Relaxed structures from a DFT study of these cases:
- tetrakis(dimethylamido)hafnium adsorbed on a full inhibitor layer of ethanol (bound by EtOH + OH* → C2H5O* + H2O; 4.7 per nm²) on amorphous Ta2O5 with 4.7 OH per nm²
- the reaction [C2H5O]* + Hf(NMe2)4 → NMe2* + [C2H5O]Hf(NMe2)3 (Hf(NMe2)4 = tetrakis(dimethylamido)hafnium) at a full inhibitor layer of ethanol (bound by EtOH + OH* → C2H5O* + H2O; 4.7 per nm²) on amorphous Ta2O5 with 4.7 OH per nm²
- tetrakis(dimethylamido)hafnium adsorbed on a full inhibitor layer of ethanol (bound by EtOH + OH* → C2H5O* + H2O; 4.7 per nm²), less one molecule per cell, on amorphous Ta2O5 with 4.7 OH per nm²
- the reaction O-H* + Hf(NMe2)4 → O-Hf(NMe2)3* + HNMe2 (Hf(NMe2)4 = tetrakis(dimethylamido)hafnium) at a full inhibitor layer of ethanol (bound by EtOH + OH* → C2H5O* + H2O; 4.7 per nm²), less one molecule per cell, on amorphous Ta2O5 with 4.7 OH per nm²
- the reaction [C2H5O]* + Hf(NMe2)4 → NMe2* + [C2H5O]Hf(NMe2)3 (Hf(NMe2)4 = tetrakis(dimethylamido)hafnium) at a full inhibitor layer of ethanol (bound by EtOH + OH* → C2H5O* + H2O; 4.7 per nm²), less one molecule per cell, on amorphous Ta2O5 with 4.7 OH per nm²

They can include metastable forms and reference structures, such as a clean host or a free molecule. Learned potentials proposed many of the starting structures, and made any amorphous part.

A slab (C20H60HfN4O66Ta24), relaxed in r2SCAN+rVV10 with the first 49 atoms held:
175
Lattice="11.1278 0 0 -0.443 11.4116 0 0 0 32.5" pbc="T T F"
H 3.724 9.519 6
H 2.882 7.387 6.176
O 2.842 9.295 6.318
O 2.924 6.495 6.567
H 0.595 9.244 6.573
H 1.854 0.684 7.546
O 0.745 9.534 7.479
H 6.773 5.905 7.679
O 9.882 7.999 7.74
O 7.698 6.181 7.752
O 4.599 10.291 7.785
O 2.536 0.328 8.125
O 4.84 5.154 8.054
Ta 2.679 9.712 8.248
Ta 3.183 6.081 8.387
O 7.596 0.341 8.471
O 9.711 10.951 8.577
H 5.228 4.593 8.747
O 1.61 5.16 8.701
O 10.525 2.332 8.774
O 10.202 5.142 8.752
Ta 9.133 6.652 8.841
O 3.209 7.957 8.753
Ta 5.841 0.005 9.033
O 1.934 2.64 8.963
Ta 10.502 9.309 9.037
O 4.866 1.625 9.154
Ta 9.224 1.087 9.33
Ta 0.371 3.85 9.551
O 7.918 2.576 9.663
O 1.227 9.525 9.707
Ta 3.028 1.444 9.814
O 8.508 8.423 9.819
O 3.427 10.754 9.916
O -0.254 7.551 10.129
O 3.652 5.793 10.381
O 8.093 5.995 10.474
O 5.946 4.169 10.618
O 5.814 10.594 10.649
Ta 7.89 4.029 10.814
O 9.86 3.814 10.904
O 9.649 0.663 11.041
O 5.704 8.032 10.97
O 10.435 9.963 11.014
O 1.763 1.004 11.234
O 3.557 2.826 11.165
O 1.224 3.877 11.188
Ta 7.494 7.897 11.373
O 2.809 8.551 11.393
Ta 4.326 4.615 11.55
Ta 0.812 8.407 11.556
Ta 4.371 9.518 11.628
Ta -0.204 11.392 12.216
O 1.237 6.757 12.418
O 7.715 9.408 12.456
O 3.785 11.216 12.521
O -0.039 2.015 12.564
O 8.005 3.509 12.588
Ta 1.957 2.723 12.701
O 10.214 8.106 12.735
O 0.993 9.978 12.73
O 2.919 4.617 12.932
O 5.36 5.544 12.885
Ta 10.056 3.592 12.963
O 9.935 5.444 12.971
O 7.684 6.841 13.007
O 4.777 8.999 13.384
O 3.59 2.319 13.677
O 9.696 11.11 13.69
O 1.655 0.883 13.784
O 0.77 3.945 13.767
Ta 3.509 0.415 14.093
Ta 1.776 5.843 14.062
Ta 9.666 6.995 14.078
Ta 8.204 10.131 14.172
Ta 6.464 5.987 14.322
O 6.601 11.128 14.282
O 3.008 7.21 14.384
O 9.445 3.219 14.754
O 0.151 6.633 14.949
O 8.665 8.477 14.976
O 2.936 10.11 15.007
O 8.307 5.697 15.139
Ta 4.041 8.582 15.226
O 6.252 4.332 15.271
O 5.629 7.269 15.291
O 4.817 0.807 15.533
H 1.7 2.959 15.66
O 2.293 4.926 15.665
Ta 7.999 3.774 15.825
O 7.363 2.019 16.046
Ta 6.53 0.291 16.089
H 11.072 0.426 16.053
O 8.095 10.849 16.132
C 2.168 3.697 16.325
H 0.735 8.983 16.381
O 5.405 9.709 16.464
H 3.174 3.329 16.554
O 3.233 8.053 16.848
C 10.561 0.45 17.018
H 9.588 9.764 17.017
H 10.076 1.424 17.121
H 1.652 6.795 17.119
C 9.107 10.739 17.136
H 0.302 4.142 17.293
H 8.942 6.952 17.264
H 6.012 7.933 17.322
C 1.038 8.845 17.421
C 2.05 7.726 17.534
C 1.314 3.832 17.566
O 8.525 4.216 17.564
C 5.98 8.986 17.599
H 2.466 0.751 17.703
H 7.011 9.324 17.708
H 0.179 0.355 17.81
H 1.462 9.784 17.782
O 6.618 0.441 17.985
H 3.789 1.887 17.987
H 10.338 6.138 17.992
H 0.155 8.605 18.017
H 1.236 2.87 18.08
H 4.222 4.089 18.135
H 8.622 10.758 18.116
C 9.306 6.451 18.161
H 1.723 4.575 18.257
H 3.915 5.815 18.326
H 3.996 0.191 18.395
C 3.274 1.018 18.404
C 8.433 5.27 18.525
H 8.216 1.568 18.604
H 7.386 5.578 18.605
H 2.305 7.541 18.588
C 4.357 4.934 18.813
H 4.177 8.858 18.775
H 5.44 5.12 18.887
C 5.215 9.161 18.893
C 7.331 1.071 19.022
H 6.13 2.854 19.033
H 9.293 7.169 18.985
H 5.251 10.187 19.251
H 10.206 3.082 19.494
H 8.73 4.841 19.486
H 5.673 8.511 19.645
H 7.677 0.305 19.73
N 2.785 1.286 19.739
C 6.455 2.081 19.731
H 1.011 11.048 19.858
N 3.788 4.668 20.116
H 5.568 1.599 20.15
H 10.995 1.684 20.234
H -0.164 5.395 20.241
C 2.308 0.083 20.391
C 10.674 2.712 20.421
H 2.648 10.722 20.446
H 7.011 2.558 20.541
Hf 2.643 3.073 20.714
H 3.638 6.709 20.68
N 0.664 3.532 20.828
C 4.064 5.756 21.032
C 0.261 4.89 21.122
H 9.89 2.685 21.196
H 5.148 5.916 21.154
H 1.983 0.297 21.414
H 1.116 5.487 21.455
H 10.633 4.926 21.922
H 3.651 5.549 22.024
H 5.132 3.097 22.262
N 3.096 2.776 22.678
C 4.484 2.808 23.094
H 1.176 2.456 23.439
H 4.829 1.829 23.46
C 2.215 2.437 23.771
H 4.646 3.535 23.905
H 2.429 1.435 24.176
H 2.318 3.146 24.608

A slab (C20H60HfN4O66Ta24), relaxed in r2SCAN+rVV10 with the first 49 atoms held:
175
Lattice="11.1278 0 0 -0.443 11.4116 0 0 0 32.5" pbc="T T F"
H 3.724 9.519 6
H 2.882 7.387 6.176
O 2.842 9.295 6.318
O 2.924 6.495 6.567
H 0.595 9.244 6.573
H 1.854 0.684 7.546
O 0.745 9.534 7.479
H 6.773 5.905 7.679
O 9.882 7.999 7.74
O 7.698 6.181 7.752
O 4.599 10.291 7.785
O 2.536 0.328 8.125
O 4.84 5.154 8.054
Ta 2.679 9.712 8.248
Ta 3.183 6.081 8.387
O 7.596 0.341 8.471
O 9.711 10.951 8.577
H 5.228 4.593 8.747
O 1.61 5.16 8.701
O 10.525 2.332 8.774
O 10.202 5.142 8.752
Ta 9.133 6.652 8.841
O 3.209 7.957 8.753
Ta 5.841 0.005 9.033
O 1.934 2.64 8.963
Ta 10.502 9.309 9.037
O 4.866 1.625 9.154
Ta 9.224 1.087 9.33
Ta 0.371 3.85 9.551
O 7.918 2.576 9.663
O 1.227 9.525 9.707
Ta 3.028 1.444 9.814
O 8.508 8.423 9.819
O 3.427 10.754 9.916
O -0.254 7.551 10.129
O 3.652 5.793 10.381
O 8.093 5.995 10.474
O 5.946 4.169 10.618
O 5.814 10.594 10.649
Ta 7.89 4.029 10.814
O 9.86 3.814 10.904
O 9.649 0.663 11.041
O 5.704 8.032 10.97
O 10.435 9.963 11.014
O 1.763 1.004 11.234
O 3.557 2.826 11.165
O 1.224 3.877 11.188
Ta 7.494 7.897 11.373
O 2.809 8.551 11.393
Ta 4.322 4.613 11.548
Ta 0.817 8.403 11.561
Ta 4.373 9.518 11.623
Ta -0.204 11.394 12.212
O 1.251 6.753 12.426
O 7.734 9.399 12.46
O 3.784 11.225 12.501
O -0.043 2.019 12.555
O 8.003 3.506 12.585
Ta 1.947 2.729 12.704
O 1 9.979 12.725
O 10.238 8.101 12.765
O 2.916 4.625 12.933
O 5.362 5.547 12.874
Ta 10.055 3.595 12.958
O 9.918 5.444 12.975
O 7.687 6.84 13.019
O 4.787 9.007 13.378
O 3.574 2.33 13.685
O 9.697 11.113 13.682
O 1.645 0.883 13.769
O 0.764 3.936 13.785
Ta 3.5 0.415 14.069
Ta 1.77 5.84 14.077
Ta 9.648 6.994 14.091
Ta 8.204 10.143 14.181
Ta 6.462 5.968 14.32
O 6.604 11.132 14.258
O 2.941 7.295 14.372
O 9.428 3.193 14.741
O 0.131 6.569 14.956
O 8.657 8.483 14.989
O 2.96 10.144 15.013
O 6.251 4.287 15.212
O 8.299 5.689 15.172
Ta 4.037 8.584 15.217
O 5.568 7.209 15.291
O 4.834 0.833 15.48
O 2.42 4.99 15.64
Ta 7.993 3.743 15.816
H 1.732 2.415 15.882
H 3.928 3.652 15.922
H 0.105 0.119 15.985
H 0.821 8.88 15.99
Ta 6.505 0.279 16.082
O 7.361 2.001 16.121
O 8.101 10.911 16.127
O 5.487 9.677 16.423
C 3.049 4.034 16.452
H 10.29 1.456 16.645
C 2.106 2.894 16.788
C 10.664 0.452 16.855
O 3.207 8.131 16.854
H 1.724 6.755 17.074
H 6.434 7.975 17.1
C 0.873 8.738 17.071
H 10.847 5.457 17.164
C 9.081 10.921 17.172
H 1.239 3.251 17.349
H 9.448 9.898 17.303
H 2.629 2.144 17.387
H 3.394 4.532 17.369
C 1.974 7.759 17.427
H -0.087 8.339 17.406
C 6.201 8.965 17.488
H 1.033 9.709 17.54
O 8.492 4.214 17.557
H 7.144 9.484 17.644
H 0.211 0.506 17.714
H 8.549 6.263 17.739
H 5.449 2.96 17.856
O 6.382 0.44 17.99
H 8.576 11.219 18.098
C 8.975 5.38 18.228
C 10.484 5.423 18.194
H 2.106 7.711 18.517
H 7.562 1.949 18.719
H 10.907 4.551 18.692
H 10.842 6.315 18.71
H 4.521 8.313 18.682
H 2.865 10.27 18.687
C 5.445 8.874 18.792
C 6.594 1.477 18.925
C 5.497 2.521 18.855
H 2.446 0.374 18.992
H 10.27 2.445 18.951
H 4.524 2.082 19.081
H 9.071 8.472 19.129
H 5.225 9.864 19.186
H 8.597 5.336 19.254
H 6.086 8.352 19.51
C 2.578 10.986 19.469
H 5.692 3.321 19.574
H 1.55 2.915 19.69
H 10.709 8.246 19.768
H 3.956 0.012 19.855
H 6.641 1.032 19.927
H 9.316 1.371 19.972
C 10.117 2.112 19.987
C 9.685 8.501 20.045
H 7.647 10.327 20.231
H 2.842 8.519 20.544
N 1.808 10.368 20.531
N 0.186 1.547 20.564
H 9.756 2.982 20.56
C 1.264 2.508 20.671
H 9.301 7.713 20.713
N 9.658 9.796 20.674
H 2.161 2.043 21.098
C 8.325 10.187 21.087
C 2.567 9.343 21.217
Hf 0.024 11.058 21.225
H 0.993 3.358 21.316
H 3.504 9.741 21.637
H 8.352 11.133 21.643
H 7.867 9.438 21.752
H 1.988 8.92 22.044
N 0.089 10.992 23.265
H 10.408 9.063 23.426
H 1.328 1.514 23.478
C 1.044 0.653 24.089
C -0.306 9.851 24.061
H 0.543 9.426 24.618
H 1.932 0.343 24.661
H 0.296 1.002 24.817
H 10.053 10.118 24.803

A slab (C20H60HfN4O66Ta24), relaxed in r2SCAN+rVV10 with the first 49 atoms held:
175
Lattice="11.1278 0 0 -0.443 11.4116 0 0 0 32.5" pbc="T T F"
H 3.724 9.519 6
H 2.882 7.387 6.176
O 2.842 9.295 6.318
O 2.924 6.495 6.567
H 0.595 9.244 6.573
H 1.854 0.684 7.546
O 0.745 9.534 7.479
H 6.773 5.905 7.679
O 9.882 7.999 7.74
O 7.698 6.181 7.752
O 4.599 10.291 7.785
O 2.536 0.328 8.125
O 4.84 5.154 8.054
Ta 2.679 9.712 8.248
Ta 3.183 6.081 8.387
O 7.596 0.341 8.471
O 9.711 10.951 8.577
H 5.228 4.593 8.747
O 1.61 5.16 8.701
O 10.525 2.332 8.774
O 10.202 5.142 8.752
Ta 9.133 6.652 8.841
O 3.209 7.957 8.753
Ta 5.841 0.005 9.033
O 1.934 2.64 8.963
Ta 10.502 9.309 9.037
O 4.866 1.625 9.154
Ta 9.224 1.087 9.33
Ta 0.371 3.85 9.551
O 7.918 2.576 9.663
O 1.227 9.525 9.707
Ta 3.028 1.444 9.814
O 8.508 8.423 9.819
O 3.427 10.754 9.916
O -0.254 7.551 10.129
O 3.652 5.793 10.381
O 8.093 5.995 10.474
O 5.946 4.169 10.618
O 5.814 10.594 10.649
Ta 7.89 4.029 10.814
O 9.86 3.814 10.904
O 9.649 0.663 11.041
O 5.704 8.032 10.97
O 10.435 9.963 11.014
O 1.763 1.004 11.234
O 3.557 2.826 11.165
O 1.224 3.877 11.188
Ta 7.494 7.897 11.373
O 2.809 8.551 11.393
Ta 4.323 4.614 11.549
Ta 0.818 8.403 11.56
Ta 4.374 9.518 11.621
Ta -0.207 11.393 12.214
O 1.251 6.748 12.419
O -0.044 2.019 12.549
O 7.731 9.398 12.462
O 3.773 11.217 12.503
O 8.006 3.512 12.587
Ta 1.948 2.723 12.703
O 0.999 9.979 12.725
O 10.238 8.102 12.76
O 2.918 4.618 12.934
O 5.365 5.552 12.873
Ta 10.058 3.594 12.958
O 9.935 5.445 12.978
O 7.696 6.838 13.011
O 4.793 9.008 13.376
O 3.568 2.312 13.684
O 9.689 11.113 13.684
O 1.631 0.879 13.773
O 0.768 3.931 13.784
Ta 3.482 0.396 14.073
Ta 1.769 5.836 14.07
Ta 9.66 6.995 14.091
Ta 8.2 10.138 14.181
Ta 6.472 5.975 14.315
O 2.964 7.275 14.34
O 6.604 11.133 14.261
O 9.438 3.192 14.74
O 0.146 6.593 14.962
O 8.664 8.477 14.984
O 2.939 10.12 15.017
O 6.251 4.298 15.214
O 8.306 5.687 15.16
Ta 4.034 8.57 15.204
O 5.601 7.238 15.28
O 4.818 0.818 15.478
O 2.416 4.99 15.636
Ta 7.991 3.738 15.804
H 3.89 3.611 15.89
H 0.07 0.069 16.016
H 1.629 2.471 15.964
Ta 6.493 0.274 16.08
O 7.36 1.995 16.081
O 8.077 10.864 16.144
H 0.809 8.959 16.279
C 3.045 4.033 16.446
O 5.436 9.701 16.446
H 10.278 1.357 16.8
C 2.078 2.932 16.846
O 3.241 8.05 16.837
C 10.648 0.337 16.921
H 1.706 6.727 17.038
H 6.182 7.951 17.244
H 9.422 9.758 17.23
C 9.061 10.791 17.181
H 3.443 4.541 17.337
H 10.765 5.608 17.253
C 0.987 8.741 17.335
H 2.608 2.159 17.41
H 1.266 3.324 17.464
O 8.485 4.203 17.548
C 2.047 7.668 17.477
C 6.061 8.986 17.561
H 7.058 9.406 17.693
H 0.215 0.317 17.767
H 5.455 3.009 17.79
H 8.403 6.25 17.765
H 0.051 8.396 17.777
H 1.287 9.665 17.834
O 6.395 0.49 17.982
H 8.565 11.024 18.13
C 8.869 5.385 18.253
C 10.373 5.524 18.269
H 2.272 7.479 18.536
H 7.568 2.022 18.671
C 5.5 2.586 18.796
H 10.834 4.667 18.76
H 10.654 6.422 18.822
H 4.303 8.607 18.75
C 6.603 1.552 18.891
C 5.283 9.064 18.855
H 2.815 10.879 18.906
H 4.529 2.143 19.023
H 10.409 2.537 18.965
H 5.171 10.094 19.187
H 8.463 5.297 19.266
H 8.956 8.601 19.315
H 2.506 0.947 19.531
H 5.684 3.399 19.504
H 9.413 1.243 19.629
H 5.842 8.512 19.617
C 2.983 0.009 19.824
H 6.653 1.132 19.904
C 10.033 2.099 19.901
H 10.545 8.35 20.058
H 3.926 0.248 20.344
H 1.304 3.272 20.331
C 9.512 8.637 20.267
H 2.453 8.731 20.313
H 7.505 10.479 20.286
H 9.378 2.851 20.374
N 1.65 10.66 20.67
N -0.023 1.686 20.774
H 9.072 7.871 20.927
N 9.477 9.947 20.866
C 2.244 9.425 21.139
C 0.806 2.794 21.191
C 8.133 10.382 21.185
Hf -0.15 11.198 21.428
H 0.224 3.572 21.71
H 3.196 9.605 21.664
H 8.147 11.365 21.676
H 1.574 8.915 21.842
H 1.591 2.457 21.877
H 7.624 9.683 21.869
H 2.472 0.501 23.378
N 0.079 11.137 23.46
H 9.329 10.31 23.902
C 1.722 0.196 24.116
C 10.225 10.671 24.414
H 1.734 10.823 24.741
H 1.525 1.059 24.772
H 10.614 9.841 25.026
H 10.36 0.056 25.11

A slab (C12H36O66Ta24), relaxed in r2SCAN+rVV10 with the first 49 atoms held:
138
Lattice="11.1278 0 0 -0.443 11.4116 0 0 0 27.5" pbc="T T F"
H 3.724 9.519 6
H 2.882 7.387 6.176
O 2.842 9.295 6.318
O 2.924 6.495 6.567
H 0.595 9.244 6.573
H 1.854 0.684 7.546
O 0.745 9.534 7.479
H 6.773 5.905 7.679
O 9.882 7.999 7.74
O 7.698 6.181 7.752
O 4.599 10.291 7.785
O 2.536 0.328 8.125
O 4.84 5.154 8.054
Ta 2.679 9.712 8.248
Ta 3.183 6.081 8.387
O 7.596 0.341 8.471
O 9.711 10.951 8.577
H 5.228 4.593 8.747
O 1.61 5.16 8.701
O 10.525 2.332 8.774
O 10.202 5.142 8.752
Ta 9.133 6.652 8.841
O 3.209 7.957 8.753
Ta 5.841 0.005 9.033
O 1.934 2.64 8.963
Ta 10.502 9.309 9.037
O 4.866 1.625 9.154
Ta 9.224 1.087 9.33
Ta 0.371 3.85 9.551
O 7.918 2.576 9.663
O 1.227 9.525 9.707
Ta 3.028 1.444 9.814
O 8.508 8.423 9.819
O 3.427 10.754 9.916
O -0.254 7.551 10.129
O 3.652 5.793 10.381
O 8.093 5.995 10.474
O 5.946 4.169 10.618
O 5.814 10.594 10.649
Ta 7.89 4.029 10.814
O 9.86 3.814 10.904
O 9.649 0.663 11.041
O 5.704 8.032 10.97
O 10.435 9.963 11.014
O 1.763 1.004 11.234
O 3.557 2.826 11.165
O 1.224 3.877 11.188
Ta 7.494 7.897 11.373
O 2.809 8.551 11.393
Ta 4.325 4.615 11.551
Ta 0.817 8.402 11.558
Ta 4.372 9.52 11.621
Ta -0.209 11.392 12.216
O 1.244 6.746 12.415
O -0.042 2.017 12.547
O 7.725 9.4 12.464
O 3.768 11.217 12.506
O 8.009 3.52 12.589
Ta 1.952 2.719 12.704
O 1.001 9.982 12.722
O 10.237 8.108 12.755
Ta 10.068 3.598 12.948
O 2.921 4.61 12.934
O 5.367 5.549 12.881
O 9.956 5.449 12.967
O 7.701 6.838 13.007
O 4.795 9.022 13.378
O 3.566 2.303 13.687
O 9.688 11.107 13.691
O 1.624 0.877 13.779
O 0.773 3.925 13.79
Ta 3.473 0.385 14.078
Ta 1.771 5.833 14.066
Ta 9.67 6.993 14.086
Ta 8.199 10.13 14.183
Ta 6.473 5.985 14.321
O 2.986 7.259 14.294
O 6.602 11.133 14.265
O 9.44 3.187 14.726
O 0.154 6.603 14.967
O 8.67 8.471 14.984
O 2.913 10.1 15.008
O 8.323 5.678 15.133
Ta 4.021 8.559 15.192
O 6.249 4.334 15.255
O 5.625 7.269 15.282
O 4.795 0.805 15.49
O 2.43 5.008 15.636
Ta 8.004 3.737 15.794
H 3.894 3.619 15.91
O 7.343 2.006 16.049
H 11.087 0.204 16.071
Ta 6.486 0.274 16.072
H 1.644 2.496 16.065
O 8.05 10.831 16.153
C 3.066 4.072 16.466
H 0.729 8.912 16.478
O 5.367 9.726 16.459
O 3.23 7.993 16.81
C 2.089 3.003 16.923
C 10.56 0.353 17.015
H 10.147 1.364 17.014
H 1.685 6.706 17.144
H 9.423 9.721 17.194
C 9.018 10.738 17.201
H 3.488 4.605 17.329
H 10.185 5.454 17.354
H 8.158 6.884 17.444
H 5.912 7.961 17.373
H 2.608 2.262 17.537
H 1.277 3.439 17.512
O 8.563 4.181 17.528
C 1.056 8.741 17.505
C 2.092 7.637 17.552
C 5.89 9.02 17.626
H 0.155 0.275 17.83
H 6.921 9.344 17.766
H 1.466 9.675 17.895
O 6.491 0.49 17.967
C 9.384 5.225 18.066
H 0.187 8.46 18.106
H 5.713 3.031 18.191
H 8.498 10.894 18.152
C 8.558 6.456 18.364
H 7.879 1.85 18.624
H 2.405 7.443 18.587
H 4.052 8.92 18.746
H 9.182 7.212 18.847
C 6.924 1.413 18.939
C 5.08 9.243 18.884
H 9.839 4.823 18.975
H 7.731 6.212 19.033
C 5.888 2.503 19.131
H 5.09 10.287 19.186
H 4.94 2.077 19.465
H 5.523 8.642 19.683
H 7.093 0.873 19.879
H 6.23 3.227 19.874

A slab (C20H60HfN4O66Ta24), relaxed in r2SCAN+rVV10 with the first 49 atoms held:
175
Lattice="11.1278 0 0 -0.443 11.4116 0 0 0 32.5" pbc="T T F"
H 3.724 9.519 6
H 2.882 7.387 6.176
O 2.842 9.295 6.318
O 2.924 6.495 6.567
H 0.595 9.244 6.573
H 1.854 0.684 7.546
O 0.745 9.534 7.479
H 6.773 5.905 7.679
O 9.882 7.999 7.74
O 7.698 6.181 7.752
O 4.599 10.291 7.785
O 2.536 0.328 8.125
O 4.84 5.154 8.054
Ta 2.679 9.712 8.248
Ta 3.183 6.081 8.387
O 7.596 0.341 8.471
O 9.711 10.951 8.577
H 5.228 4.593 8.747
O 1.61 5.16 8.701
O 10.525 2.332 8.774
O 10.202 5.142 8.752
Ta 9.133 6.652 8.841
O 3.209 7.957 8.753
Ta 5.841 0.005 9.033
O 1.934 2.64 8.963
Ta 10.502 9.309 9.037
O 4.866 1.625 9.154
Ta 9.224 1.087 9.33
Ta 0.371 3.85 9.551
O 7.918 2.576 9.663
O 1.227 9.525 9.707
Ta 3.028 1.444 9.814
O 8.508 8.423 9.819
O 3.427 10.754 9.916
O -0.254 7.551 10.129
O 3.652 5.793 10.381
O 8.093 5.995 10.474
O 5.946 4.169 10.618
O 5.814 10.594 10.649
Ta 7.89 4.029 10.814
O 9.86 3.814 10.904
O 9.649 0.663 11.041
O 5.704 8.032 10.97
O 10.435 9.963 11.014
O 1.763 1.004 11.234
O 3.557 2.826 11.165
O 1.224 3.877 11.188
Ta 7.494 7.897 11.373
O 2.809 8.551 11.393
Ta 4.32 4.606 11.547
Ta 0.812 8.402 11.557
Ta 4.37 9.529 11.604
Ta -0.188 11.396 12.201
O 1.228 6.744 12.406
O 7.713 9.414 12.448
O 3.798 11.25 12.489
O -0.05 2.02 12.588
O 7.988 3.476 12.572
Ta 1.932 2.748 12.713
O 10.21 8.086 12.749
O 0.99 9.97 12.728
O 2.903 4.641 12.932
O 5.381 5.504 12.879
Ta 9.997 3.565 13.014
O 9.887 5.419 13.043
O 7.686 6.841 13.031
O 4.819 9.044 13.357
O 3.589 2.365 13.682
O 9.71 11.109 13.669
O 1.687 0.886 13.764
O 0.748 3.939 13.799
Ta 3.553 0.456 14.067
Ta 1.754 5.858 14.067
Ta 9.642 7.007 14.108
Ta 8.206 10.165 14.149
Ta 6.484 5.93 14.32
O 2.961 7.291 14.301
O 6.665 11.251 14.269
O 9.348 3.227 14.783
O 0.143 6.632 14.968
O 8.656 8.513 14.977
O 2.983 10.168 14.977
O 6.34 4.232 15.18
Ta 4.047 8.587 15.156
O 8.291 5.753 15.278
O 5.52 7.145 15.264
O 4.91 0.849 15.494
H 4.1 3.862 15.618
O 2.412 4.994 15.626
H 0.201 0.047 15.813
H 1.923 2.453 15.984
Ta 8.02 3.826 16.035
Ta 6.59 0.324 16.101
O 8.171 10.918 16.103
H -0.028 4.106 16.249
O 5.576 9.649 16.247
O 7.464 2.037 16.276
C 3.278 4.114 16.292
H 10.388 1.383 16.465
C 10.788 0.393 16.694
C 2.599 2.83 16.755
H 6.793 8.1 16.811
O 3.189 8.205 16.796
H 3.357 2.068 16.948
H 1.167 8.104 16.981
H 9.582 9.823 17.117
C 9.222 10.858 17.066
H 3.694 4.642 17.159
H 5.508 5.684 17.211
C 10.861 4.14 17.312
C 6.318 8.954 17.286
H 1.889 10.492 17.27
H 0.367 0.48 17.521
H 5.295 3.055 17.54
O 9.421 4.228 17.467
H 0.141 6.23 17.497
C 2.043 8.368 17.587
H 7.119 9.608 17.612
H 2.025 2.972 17.67
H 7.039 6.403 17.691
H 0.028 3.191 17.758
H 9.021 7.19 17.786
H 1.5 5.196 17.876
C 6.316 5.628 17.945
O 6.425 0.239 18
N 6.958 4.311 17.963
C 0.422 5.299 17.984
H 8.799 11.114 18.044
C 1.919 9.79 18.103
H 4.817 7.731 18.283
C 5.957 3.318 18.368
H 2.092 7.657 18.421
C 5.487 8.56 18.487
H 6.45 2.408 18.689
H 10.298 7.936 18.747
H 1 9.895 18.686
H 2.763 10.049 18.742
H 9.577 1.822 18.751
C 9.257 7.576 18.782
H 4.884 9.402 18.815
H 5.89 5.857 18.927
H 0.178 5.353 19.047
H 8.62 8.457 18.961
H 5.356 3.706 19.199
H 6.163 8.278 19.299
C 6.781 0.148 19.351
Hf 8.532 4.64 19.484
H 6.836 10.599 19.54
H 7.516 0.931 19.579
H 0.009 1.768 19.587
C 10.057 1.938 19.727
N 9.071 6.58 19.813
H 5.063 1.242 20.064
H 4.421 10.9 20.113
C 5.576 0.3 20.26
N 9.784 3.24 20.281
H 9.694 1.127 20.38
H 6.62 6.56 21.01
N 7.228 4.55 21.087
C 9.44 7.112 21.107
H 10.515 7.342 21.165
H 5.896 0.293 21.303
H 5.296 5.415 21.31
H 8.9 8.049 21.32
H 0.405 3.331 21.463
C 6.36 5.627 21.515
H 7.59 2.536 21.551
C 10.44 3.419 21.556
H 5.887 3.017 21.687
C 6.925 3.353 21.841
H 9.194 6.404 21.901
H 10.219 4.404 21.973
H 10.114 2.668 22.293
H 6.441 5.797 22.6
H 7.043 3.518 22.924
